Relaxed structures: F-43m HfPdSn(100) on I41/amd ZrSiO4(100)

2 cells of HfPdSn(100) on 1 of ZrSiO4(100), with [001] along [001]; the film is strained by +4.8% and −4.9% in the plane and +0.2% along its normal. The learned potential PET-MAD placed the film on the substrate, for up to three pairs of terminations. DFT then relaxed up to 6 Å on each side of the interface, with the rest of the substrate held and the rest of the film rigid, and the same atoms of each slab alone.

The interface (14 Hf, 48 O, 14 Pd, 12 Si, 14 Sn and 12 Zr atoms), relaxed in r2SCAN+rVV10:
114
Lattice="5.9897 0 0 0 6.6055 0 0 0 56" pbc="T T F"
O 4.749 3.301 7.316
O 5.731 6.604 7.314
O 3.387 1.187 8.36
O 1.107 2.111 8.358
Si 5.958 3.301 8.373
O 1.106 4.492 8.357
O 3.385 5.413 8.357
Si 4.524 6.603 8.374
Zr 3.065 3.301 8.535
Zr 1.425 6.603 8.534
O 4.981 3.302 9.722
O 5.503 6.604 9.721
O 2.592 3.302 10.572
O 1.899 6.604 10.572
Zr 5.971 0 11.785
O 4.055 1.22 11.792
O 0.436 2.082 11.792
Si 1.505 3.302 11.789
Zr 4.512 3.303 11.785
O 0.436 4.522 11.793
O 4.056 5.385 11.793
Si 2.987 6.604 11.788
O 1.922 0 13.007
O 2.571 3.303 13.007
O 5.565 0 13.873
O 4.917 3.303 13.873
Zr 1.497 0 15.091
Si 4.492 0 15.091
O 3.419 1.218 15.091
O 1.073 2.085 15.091
Si 0 3.303 15.091
Zr 2.995 3.303 15.091
O 1.073 4.521 15.091
O 3.419 5.387 15.091
O 5.565 0 16.309
O 4.917 3.303 16.309
O 1.922 0 17.176
O 2.571 3.303 17.176
Zr 0 0 18.394
Si 2.995 0 18.394
O 4.068 1.218 18.394
O 0.424 2.085 18.394
Si 1.497 3.303 18.394
Zr 4.492 3.303 18.394
O 0.424 4.521 18.394
O 4.068 5.387 18.394
O 1.922 0 19.612
O 2.571 3.303 19.612
O 5.565 0 20.479
O 4.917 3.303 20.479
Si 4.486 0 21.687
O 3.414 1.217 21.703
O 1.075 2.079 21.704
Si 0.002 3.296 21.69
Zr 2.987 3.303 21.708
O 1.071 4.515 21.69
O 3.418 5.385 21.684
Zr 1.501 6.598 21.708
O 4.914 3.299 22.902
O 5.561 6.597 22.901
O 2.565 3.354 23.807
O 1.919 6.529 23.805
O 0.48 2.064 24.944
O 3.997 1.211 24.955
Zr 4.497 3.306 24.962
Zr 5.976 6.571 24.96
Si 1.543 3.295 25.08
O 0.422 4.487 25.098
O 4.058 5.387 25.095
Si 2.937 6.58 25.083
O 2.713 3.299 26.245
O 1.764 6.568 26.244
Pd 5.208 1.593 27.163
Hf 3.404 3.447 28.324
Hf 1.023 6.375 28.321
Sn 0.547 3.328 28.558
Sn 3.877 6.479 28.571
Pd 2.211 1.6 29.97
Pd 5.205 4.897 30.161
Sn 3.693 3.241 31.617
Sn 0.726 6.557 31.615
Hf 0.721 3.224 31.661
Hf 3.697 6.572 31.664
Pd 5.202 1.594 33.225
Pd 2.208 4.897 33.225
Sn 0.71 3.246 34.804
Hf 3.705 3.246 34.804
Hf 0.71 6.548 34.804
Sn 3.705 6.548 34.804
Pd 2.208 1.594 36.384
Pd 5.202 4.897 36.384
Hf 0.71 3.246 37.963
Sn 3.705 3.246 37.963
Sn 0.71 6.548 37.963
Hf 3.705 6.548 37.963
Pd 5.202 1.594 39.542
Pd 2.208 4.897 39.542
Sn 0.71 3.246 41.121
Hf 3.705 3.246 41.121
Hf 0.71 6.548 41.121
Sn 3.705 6.548 41.121
Pd 2.208 1.594 42.7
Pd 5.202 4.897 42.7
Hf 0.705 3.246 44.276
Sn 3.703 3.245 44.256
Sn 0.709 6.555 44.257
Hf 3.709 6.55 44.275
Pd 5.197 1.597 45.836
Pd 2.204 4.901 45.816
Hf 3.682 3.253 47.33
Hf 0.72 6.538 47.331
Sn 0.592 3.391 47.578
Sn 3.81 6.409 47.582
Pd 2.198 1.6 48.728

The strained slab of F-43m HfPdSn(100) alone (14 Hf, 14 Pd and 14 Sn atoms), relaxed in r2SCAN+rVV10:
42
Lattice="5.9897 0 0 0 6.6055 0 0 0 34.56" pbc="T T F"
Pd 5.129 1.536 6.482
Sn 0.739 3.313 7.671
Sn 3.531 6.365 7.671
Hf 3.645 3.194 7.903
Hf 0.625 6.489 7.903
Pd 2.136 1.537 9.417
Pd 5.131 4.84 9.423
Hf 0.639 3.186 10.96
Sn 3.632 3.188 10.988
Sn 0.64 6.493 10.989
Hf 3.634 6.495 10.96
Pd 5.131 1.538 12.545
Pd 2.136 4.841 12.545
Sn 0.639 3.19 14.124
Hf 3.634 3.19 14.124
Hf 0.639 6.492 14.124
Sn 3.634 6.492 14.124
Pd 2.136 1.538 15.703
Pd 5.131 4.841 15.703
Hf 0.639 3.19 17.282
Sn 3.634 3.19 17.282
Sn 0.639 6.492 17.282
Hf 3.634 6.492 17.282
Pd 5.131 1.538 18.862
Pd 2.136 4.841 18.862
Sn 0.639 3.19 20.441
Hf 3.634 3.19 20.441
Hf 0.639 6.492 20.441
Sn 3.634 6.492 20.441
Pd 2.136 1.538 22.02
Pd 5.131 4.841 22.02
Hf 0.634 3.19 23.596
Sn 3.631 3.189 23.575
Sn 0.638 6.499 23.576
Hf 3.638 6.494 23.595
Pd 2.133 4.845 25.135
Pd 5.126 1.541 25.156
Hf 3.611 3.197 26.65
Hf 0.649 6.482 26.651
Sn 0.521 3.334 26.898
Sn 3.738 6.353 26.902
Pd 2.126 1.544 28.047
